Relaxed surfaces of Ca2Ta2O7 (Fd-3m)

Miller indices refer to the conventional cell with roughly a = 10.4 Å. A slab's termination, or an adsorbate's site, needn't be the most stable one. Unless it was free, the lattice is the bulk crystal's, which may come from another functional.

A (211) slab with CO added as an adsorbate (1 C, 16 Ca, 57 O and 16 Ta atoms), relaxed in r2SCAN with the first 46 atoms held:
90
Lattice="7.3769 0 0 0 18.0697 0 0 0 23.5381" pbc="T T F"
O 2.749 10.235 5.226
O 5.647 14.598 5.951
O 2.845 7.344 6.294
O 0.21 6.574 6.377
Ca 0.071 0.3 6.497
O 3.338 2.18 6.454
O 0.336 2.499 6.547
Ta 2.36 9.16 6.532
Ta 1.677 6.089 7.353
Ca 5.655 5.742 7.464
Ca 1.879 14.916 7.46
O 1.33 17.005 7.461
O 3.141 4.824 7.587
O 1.861 12.788 7.595
Ta 5.61 15.234 7.572
O 5.606 17.089 7.62
O 0.834 9.527 7.738
O 5.502 3.48 7.907
Ta 3.611 2.87 8.027
O 3.45 9.535 8.052
Ta 0.026 2.993 8.26
O 0.424 4.926 8.322
Ca 0.161 11.905 8.519
Ca 3.584 11.929 8.541
O 7.028 14.521 8.62
O 4.072 14.65 8.558
O 6.965 1.061 8.712
O 4.127 1.052 8.796
O 1.844 2.606 8.964
O 1.844 7.123 8.964
Ca 1.844 0 9.454
Ta 5.533 0 9.454
O 5.533 6.776 9.454
Ta 1.844 9.035 9.454
Ca 5.533 9.035 9.454
O 5.533 11.294 9.454
O 1.844 10.947 9.945
O 1.844 15.464 9.945
O 4.113 3.418 10.274
O 6.952 3.418 10.274
O 4.113 16.97 10.274
O 6.952 16.97 10.274
Ca 0 6.023 10.519
Ca 3.688 6.023 10.519
Ta 0 15.058 10.519
Ta 3.688 15.058 10.519
O 0.332 8.661 10.481
O 3.34 8.714 10.593
O 0.389 13.129 10.737
O 3.199 13.207 10.937
O 5.523 14.602 10.915
O 5.587 1.078 11.122
Ca 1.774 2.989 11.335
Ta 5.501 3.017 11.394
O 2.007 0.737 11.594
Ta 1.714 11.961 11.598
Ca 5.535 12.018 11.593
O 1.815 5.265 11.673
O 5.581 4.918 12.108
O 0.266 10.885 12.142
O 5.516 9.503 12.274
Ca 0.033 0.11 12.432
O 0.523 15.316 12.372
O 3.241 15.681 12.366
O 3.106 10.905 12.46
Ca 3.938 18.046 12.523
O 4.113 7.073 12.597
Ta 3.704 8.984 12.708
O 1.716 8.391 12.804
O 7.309 2.495 12.859
Ta 7.358 9.141 13.061
O 4.657 2.543 13.225
O 1.492 12.909 13.372
O 5.743 17.285 13.493
Ca 1.981 6.222 13.62
O 6.698 7.348 13.645
Ta 2.1 14.692 13.57
Ta 5.359 5.945 13.721
O 5.126 13.534 13.736
Ca 6.363 15.458 14.211
Ta 6.22 2.846 14.341
C 3.971 13.559 14.316
O 3.651 9.22 14.502
O 0.294 9.92 14.635
O 6.552 4.707 14.693
O 3.894 5.599 14.722
Ca 2.332 11.01 14.827
O 1.335 15.492 14.958
O 3.704 12.739 15.245
O 6.556 1.732 15.637

A (211) slab (16 Ca, 56 O and 16 Ta atoms), relaxed in r2SCAN with the first 46 atoms held:
88
Lattice="7.3769 0 0 0 18.0697 0 0 0 23.5381" pbc="T T F"
O 2.749 10.235 5.226
O 5.647 14.598 5.951
O 2.845 7.344 6.294
O 0.21 6.574 6.377
Ca 0.071 0.3 6.497
O 3.338 2.18 6.454
O 0.336 2.499 6.547
Ta 2.36 9.16 6.532
Ta 1.677 6.089 7.353
Ca 5.655 5.742 7.464
Ca 1.879 14.916 7.46
O 1.33 17.005 7.461
O 3.141 4.824 7.587
O 1.861 12.788 7.595
Ta 5.61 15.234 7.572
O 5.606 17.089 7.62
O 0.834 9.527 7.738
O 5.502 3.48 7.907
Ta 3.611 2.87 8.027
O 3.45 9.535 8.052
Ta 0.026 2.993 8.26
O 0.424 4.926 8.322
Ca 0.161 11.905 8.519
Ca 3.584 11.929 8.541
O 7.028 14.521 8.62
O 4.072 14.65 8.558
O 6.965 1.061 8.712
O 4.127 1.052 8.796
O 1.844 2.606 8.964
O 1.844 7.123 8.964
Ca 1.844 0 9.454
Ta 5.533 0 9.454
O 5.533 6.776 9.454
Ta 1.844 9.035 9.454
Ca 5.533 9.035 9.454
O 5.533 11.294 9.454
O 1.844 10.947 9.945
O 1.844 15.464 9.945
O 4.113 3.418 10.274
O 6.952 3.418 10.274
O 4.113 16.97 10.274
O 6.952 16.97 10.274
Ca 0 6.023 10.519
Ca 3.688 6.023 10.519
Ta 0 15.058 10.519
Ta 3.688 15.058 10.519
O 0.333 8.643 10.466
O 3.344 8.734 10.607
O 0.358 13.107 10.658
O 3.184 13.208 10.895
O 5.579 1.087 11.122
O 5.515 14.576 11.085
Ca 1.745 2.98 11.336
Ta 5.502 3.02 11.397
Ca 5.491 11.878 11.505
O 1.95 0.731 11.595
Ta 1.667 12.004 11.578
O 1.821 5.27 11.682
O 5.597 4.952 12.111
O 0.24 10.86 12.058
O 5.522 9.534 12.313
O 0.513 15.263 12.343
O 3.126 10.96 12.405
O 3.292 15.675 12.351
Ca 0.029 0.017 12.546
Ca 3.885 0.037 12.517
O 4.117 7.12 12.64
Ta 3.701 9.033 12.723
O 1.727 8.395 12.836
O 7.291 2.498 12.859
Ta 0.028 9.204 13.116
O 4.649 2.575 13.224
O 1.356 12.875 13.339
O 5.633 17.194 13.4
Ca 2.015 6.208 13.63
Ta 2.214 14.619 13.622
Ca 5.641 15.165 13.565
Ta 5.396 5.991 13.728
O 6.676 7.45 13.745
O 3.757 13.712 14.234
Ta 6.217 2.896 14.333
O 3.667 9.428 14.496
O 0.447 10.099 14.602
O 6.617 4.756 14.671
O 3.946 5.599 14.732
Ca 2.537 11.357 14.673
O 1.568 15.515 14.982
O 6.55 1.762 15.609

A (211) slab (16 Ca, 56 O and 16 Ta atoms), relaxed in RPBE with the first 32 atoms held:
88
Lattice="7.5002 0 0 0 18.3717 0 0 0 23.6805" pbc="T T F"
O 1.875 2.659 10.245
O 1.875 7.252 10.245
Ca 1.875 0 10.758
Ta 5.625 0 10.758
O 5.625 6.889 10.758
Ta 1.875 9.186 10.758
Ca 5.625 9.186 10.758
O 5.625 11.482 10.758
O 1.875 11.12 11.27
O 1.875 15.713 11.27
O 4.194 3.465 11.584
O 7.056 3.465 11.584
O 4.194 17.244 11.584
O 7.056 17.244 11.584
Ca 0 6.124 11.84
Ca 3.75 6.124 11.84
Ta 0 15.31 11.84
Ta 3.75 15.31 11.84
O 0.444 8.783 12.097
O 3.306 8.783 12.097
O 0.444 13.376 12.097
O 3.306 13.376 12.097
O 5.625 1.128 12.41
O 5.625 14.907 12.41
O 1.875 0.765 12.923
Ca 1.875 3.062 12.923
Ta 5.625 3.062 12.923
O 1.875 5.358 12.923
Ta 1.875 12.248 12.923
Ca 5.625 12.248 12.923
O 5.625 4.996 13.436
O 5.625 9.589 13.436
O 2.588 9.888 6.347
O 5.721 14.826 7.228
O 0.969 7.372 7.519
O 3.385 2.495 7.706
Ca 0.075 0.203 7.76
O 0.309 2.416 7.787
Ta 2.312 8.915 7.774
O 3.476 7.244 7.88
Ta 1.93 6.174 8.69
Ca 1.899 15.146 8.742
O 1.442 17.297 8.702
Ca 5.465 5.879 8.78
O 1.895 12.992 8.845
Ta 5.676 15.471 8.869
O 5.713 17.347 8.9
O 0.423 5.027 9.139
O 0.838 9.642 9.089
O 5.627 3.533 9.181
O 3.326 4.948 9.247
O 3.411 9.6 9.324
Ta 3.714 2.895 9.389
Ta 0.023 3.023 9.477
Ca 0.189 12.013 9.724
Ca 3.616 12.003 9.742
O 7.134 14.788 9.912
O 4.12 14.903 9.855
O 4.196 1.041 10.028
O 7.055 1.084 9.997
O 0.446 11.206 13.653
O 3.305 11.164 13.684
O 0.37 15.717 13.825
O 3.384 15.832 13.768
Ca 7.366 0.245 13.938
Ca 3.939 0.235 13.956
Ta 3.774 9.225 14.203
Ta 7.464 9.353 14.291
O 7.162 2.648 14.357
O 7.076 7.3 14.433
O 4.173 7.221 14.542
O 1.877 8.715 14.5
O 4.588 2.606 14.591
O 1.963 13.273 14.78
Ta 1.926 15.148 14.811
O 5.645 17.628 14.835
Ca 1.715 6.369 14.901
Ca 5.649 15.473 14.938
Ta 5.68 6.074 14.99
O 5.192 13.322 14.978
O 7.227 5.004 15.801
Ta 6.063 3.332 15.906
O 4.06 9.832 15.893
Ca 3.825 12.045 15.921
O 7.135 9.753 15.974
O 4.719 4.875 16.161
O 1.971 15.794 16.452
O 6.338 2.36 17.334

A (211) slab (16 Ca, 56 O and 16 Ta atoms), relaxed in RPBE with the first 52 atoms held:
88
Lattice="7.5002 0 0 0 18.3717 0 0 0 23.6805" pbc="T T F"
O 2.588 9.888 5.097
O 5.721 14.826 5.978
O 0.969 7.372 6.269
Ca 0.075 0.203 6.51
O 0.309 2.416 6.537
O 3.385 2.495 6.456
Ta 2.312 8.915 6.524
O 3.476 7.244 6.63
Ta 1.93 6.174 7.44
Ca 5.465 5.879 7.53
Ca 1.899 15.146 7.492
O 1.442 17.297 7.452
O 1.895 12.992 7.595
Ta 5.676 15.471 7.619
O 5.713 17.347 7.65
O 0.838 9.642 7.839
O 5.627 3.533 7.931
O 0.423 5.027 7.889
O 3.326 4.948 7.997
Ta 3.714 2.895 8.139
O 3.411 9.6 8.074
Ta 0.023 3.023 8.227
Ca 0.189 12.013 8.474
Ca 3.616 12.003 8.492
O 4.12 14.903 8.605
O 7.055 1.084 8.747
O 7.134 14.788 8.662
O 4.196 1.041 8.778
O 1.875 2.659 8.995
O 1.875 7.252 8.995
Ca 1.875 0 9.508
Ta 5.625 0 9.508
O 5.625 6.889 9.508
Ta 1.875 9.186 9.508
Ca 5.625 9.186 9.508
O 5.625 11.482 9.508
O 1.875 11.12 10.02
O 1.875 15.713 10.02
O 4.194 3.465 10.334
O 7.056 3.465 10.334
O 4.194 17.244 10.334
O 7.056 17.244 10.334
Ca 0 6.124 10.59
Ca 3.75 6.124 10.59
Ta 0 15.31 10.59
Ta 3.75 15.31 10.59
O 0.444 8.783 10.847
O 3.306 8.783 10.847
O 0.444 13.376 10.847
O 3.306 13.376 10.847
O 5.625 1.128 11.16
O 5.625 14.907 11.16
Ca 1.707 3.054 11.46
Ta 5.583 3.058 11.503
O 1.92 0.754 11.743
O 1.866 5.381 11.7
Ta 1.844 12.139 11.697
Ca 5.621 12.179 11.761
O 5.606 5.112 12.072
O 5.592 9.563 12.303
O 0.394 11.165 12.408
O 3.292 11.129 12.462
O 3.385 15.814 12.522
O 0.371 15.71 12.576
Ca 3.945 0.292 12.777
Ca 7.395 0.258 12.76
O 7.222 2.657 12.993
Ta 3.746 9.192 13.026
Ta 7.44 9.311 13.115
O 4.654 2.627 13.241
O 7.061 7.306 13.251
O 1.852 8.688 13.273
O 4.144 7.214 13.371
O 1.938 13.225 13.53
Ta 1.925 15.104 13.543
O 5.654 17.627 13.591
Ta 5.658 6.041 13.714
Ca 1.692 6.312 13.69
Ca 5.634 15.468 13.66
O 5.177 13.3 13.759
Ta 6.147 3.284 14.534
O 7.25 4.989 14.488
O 3.998 9.834 14.704
Ca 3.786 12.06 14.714
O 7.161 9.774 14.788
O 4.752 4.805 14.856
O 1.98 15.736 15.189
O 6.454 2.24 15.91

A (211) slab with H added as an adsorbate (16 Ca, 1 H, 56 O and 16 Ta atoms, net moment 0.3 μB), relaxed in RPBE with the first 52 atoms held:
89
Lattice="7.5002 0 0 0 18.3717 0 0 0 23.6805" pbc="T T F"
O 2.588 9.888 5.097
O 5.721 14.826 5.978
O 0.969 7.372 6.269
Ca 0.075 0.203 6.51
O 0.309 2.416 6.537
O 3.385 2.495 6.456
Ta 2.312 8.915 6.524
O 3.476 7.244 6.63
Ta 1.93 6.174 7.44
Ca 5.465 5.879 7.53
Ca 1.899 15.146 7.492
O 1.442 17.297 7.452
O 1.895 12.992 7.595
Ta 5.676 15.471 7.619
O 5.713 17.347 7.65
O 0.838 9.642 7.839
O 5.627 3.533 7.931
O 0.423 5.027 7.889
O 3.326 4.948 7.997
Ta 3.714 2.895 8.139
O 3.411 9.6 8.074
Ta 0.023 3.023 8.227
Ca 0.189 12.013 8.474
Ca 3.616 12.003 8.492
O 4.12 14.903 8.605
O 7.055 1.084 8.747
O 7.134 14.788 8.662
O 4.196 1.041 8.778
O 1.875 2.659 8.995
O 1.875 7.252 8.995
Ca 1.875 0 9.508
Ta 5.625 0 9.508
O 5.625 6.889 9.508
Ta 1.875 9.186 9.508
Ca 5.625 9.186 9.508
O 5.625 11.482 9.508
O 1.875 11.12 10.02
O 1.875 15.713 10.02
O 4.194 3.465 10.334
O 7.056 3.465 10.334
O 4.194 17.244 10.334
O 7.056 17.244 10.334
Ca 0 6.124 10.59
Ca 3.75 6.124 10.59
Ta 0 15.31 10.59
Ta 3.75 15.31 10.59
O 0.444 8.783 10.847
O 3.306 8.783 10.847
O 0.444 13.376 10.847
O 3.306 13.376 10.847
O 5.625 1.128 11.16
O 5.625 14.907 11.16
Ca 1.714 3.055 11.442
Ta 5.584 3.045 11.494
Ca 5.63 12.194 11.576
O 1.867 5.395 11.701
Ta 1.879 12.216 11.705
O 1.926 0.782 11.752
O 5.608 5.13 12.045
O 5.614 9.592 12.271
O 0.394 11.144 12.361
O 3.348 11.144 12.388
O 3.433 15.748 12.633
O 0.346 15.784 12.629
Ca 7.407 0.236 12.703
Ca 3.937 0.3 12.741
O 7.223 2.673 13.006
Ta 3.737 9.287 12.973
Ta 7.488 9.316 12.985
O 4.65 2.658 13.24
O 7.082 7.335 13.183
O 4.16 7.273 13.299
O 1.863 8.728 13.277
O 1.835 13.26 13.455
Ta 1.883 15.145 13.583
Ca 5.632 15.597 13.577
O 5.653 17.678 13.628
Ta 5.642 6.083 13.664
Ca 1.7 6.298 13.676
O 5.946 13.106 14.026
H 6.921 13.066 13.972
Ta 6.14 3.329 14.519
O 7.234 5.046 14.48
O 4.062 9.812 14.708
O 7.144 9.824 14.722
O 4.727 4.87 14.811
Ca 5.591 11.209 15.287
O 1.901 15.721 15.257
O 6.426 2.331 15.932

A (211) slab with H added as an adsorbate (16 Ca, 1 H, 56 O and 16 Ta atoms, net moment 0.3 μB), relaxed in RPBE with the first 52 atoms held:
89
Lattice="7.5002 0 0 0 18.3717 0 0 0 23.6805" pbc="T T F"
O 2.588 9.888 5.097
O 5.721 14.826 5.978
O 0.969 7.372 6.269
Ca 0.075 0.203 6.51
O 0.309 2.416 6.537
O 3.385 2.495 6.456
Ta 2.312 8.915 6.524
O 3.476 7.244 6.63
Ta 1.93 6.174 7.44
Ca 5.465 5.879 7.53
Ca 1.899 15.146 7.492
O 1.442 17.297 7.452
O 1.895 12.992 7.595
Ta 5.676 15.471 7.619
O 5.713 17.347 7.65
O 0.838 9.642 7.839
O 5.627 3.533 7.931
O 0.423 5.027 7.889
O 3.326 4.948 7.997
Ta 3.714 2.895 8.139
O 3.411 9.6 8.074
Ta 0.023 3.023 8.227
Ca 0.189 12.013 8.474
Ca 3.616 12.003 8.492
O 4.12 14.903 8.605
O 7.055 1.084 8.747
O 7.134 14.788 8.662
O 4.196 1.041 8.778
O 1.875 2.659 8.995
O 1.875 7.252 8.995
Ca 1.875 0 9.508
Ta 5.625 0 9.508
O 5.625 6.889 9.508
Ta 1.875 9.186 9.508
Ca 5.625 9.186 9.508
O 5.625 11.482 9.508
O 1.875 11.12 10.02
O 1.875 15.713 10.02
O 4.194 3.465 10.334
O 7.056 3.465 10.334
O 4.194 17.244 10.334
O 7.056 17.244 10.334
Ca 0 6.124 10.59
Ca 3.75 6.124 10.59
Ta 0 15.31 10.59
Ta 3.75 15.31 10.59
O 0.444 8.783 10.847
O 3.306 8.783 10.847
O 0.444 13.376 10.847
O 3.306 13.376 10.847
O 5.625 1.128 11.16
O 5.625 14.907 11.16
Ca 1.717 3.105 11.439
Ta 5.584 3.071 11.495
O 1.867 5.374 11.702
Ta 1.844 12.178 11.685
Ca 5.64 12.166 11.722
O 1.927 0.775 11.752
O 5.606 5.095 12.08
O 5.597 9.538 12.312
O 0.408 11.16 12.422
O 3.292 11.125 12.47
Ca 3.887 0.234 12.596
Ca 7.452 0.248 12.59
O 3.426 15.912 12.604
O 0.334 15.814 12.652
O 7.212 2.609 12.978
Ta 3.742 9.205 13.022
Ta 7.453 9.316 13.111
O 4.637 2.589 13.22
O 7.065 7.279 13.266
O 1.857 8.658 13.271
O 4.154 7.198 13.387
O 1.96 13.287 13.494
Ta 1.918 15.181 13.552
Ca 5.622 15.324 13.561
Ta 5.658 6.029 13.726
Ca 1.695 6.315 13.699
O 5.223 13.264 13.773
O 5.663 17.724 13.912
Ta 6.115 3.236 14.511
O 7.24 4.928 14.496
O 3.987 9.833 14.708
Ca 3.749 12.055 14.673
O 4.743 4.759 14.846
O 7.177 9.749 14.792
H 5.717 18.148 14.787
O 1.973 15.775 15.215
O 6.352 2.092 15.835

A (211) slab with H added as an adsorbate (16 Ca, 1 H, 56 O and 16 Ta atoms, net moment 1 μB), relaxed in RPBE with the first 52 atoms held:
89
Lattice="7.5002 0 0 0 18.3717 0 0 0 23.6805" pbc="T T F"
O 2.588 9.888 5.097
O 5.721 14.826 5.978
O 0.969 7.372 6.269
Ca 0.075 0.203 6.51
O 0.309 2.416 6.537
O 3.385 2.495 6.456
Ta 2.312 8.915 6.524
O 3.476 7.244 6.63
Ta 1.93 6.174 7.44
Ca 5.465 5.879 7.53
Ca 1.899 15.146 7.492
O 1.442 17.297 7.452
O 1.895 12.992 7.595
Ta 5.676 15.471 7.619
O 5.713 17.347 7.65
O 0.838 9.642 7.839
O 5.627 3.533 7.931
O 0.423 5.027 7.889
O 3.326 4.948 7.997
Ta 3.714 2.895 8.139
O 3.411 9.6 8.074
Ta 0.023 3.023 8.227
Ca 0.189 12.013 8.474
Ca 3.616 12.003 8.492
O 4.12 14.903 8.605
O 7.055 1.084 8.747
O 7.134 14.788 8.662
O 4.196 1.041 8.778
O 1.875 2.659 8.995
O 1.875 7.252 8.995
Ca 1.875 0 9.508
Ta 5.625 0 9.508
O 5.625 6.889 9.508
Ta 1.875 9.186 9.508
Ca 5.625 9.186 9.508
O 5.625 11.482 9.508
O 1.875 11.12 10.02
O 1.875 15.713 10.02
O 4.194 3.465 10.334
O 7.056 3.465 10.334
O 4.194 17.244 10.334
O 7.056 17.244 10.334
Ca 0 6.124 10.59
Ca 3.75 6.124 10.59
Ta 0 15.31 10.59
Ta 3.75 15.31 10.59
O 0.444 8.783 10.847
O 3.306 8.783 10.847
O 0.444 13.376 10.847
O 3.306 13.376 10.847
O 5.625 1.128 11.16
O 5.625 14.907 11.16
Ca 1.754 3.059 11.439
Ta 5.58 3.038 11.499
Ca 5.693 12.177 11.519
Ta 1.88 12.251 11.622
O 1.964 0.797 11.715
O 1.865 5.419 11.714
O 5.616 5.15 12.058
O 5.594 9.657 12.279
O 0.375 11.187 12.402
O 3.241 11.138 12.484
O 0.499 15.567 12.506
O 3.223 15.858 12.484
Ca 7.45 0.291 12.63
Ca 3.935 18.363 12.574
O 7.246 2.676 13
Ta 3.772 9.242 12.984
Ta 7.444 9.339 12.99
O 4.671 2.685 13.243
O 1.848 8.779 13.212
O 4.15 7.271 13.349
O 7.044 7.386 13.29
O 1.813 13.194 13.588
O 5.756 17.729 13.645
Ta 5.648 6.058 13.702
Ca 1.683 6.315 13.684
Ta 1.973 15.07 13.803
Ca 6.108 15.835 14.288
Ta 6.148 3.297 14.515
O 7.242 5.038 14.471
O 3.83 9.846 14.717
O 7.438 9.942 14.725
Ca 1.917 11.068 14.704
O 4.741 4.855 14.847
O 3.73 15.088 14.986
O 0.881 15.667 15.144
O 6.43 2.285 15.92
H 3.504 15.172 15.927
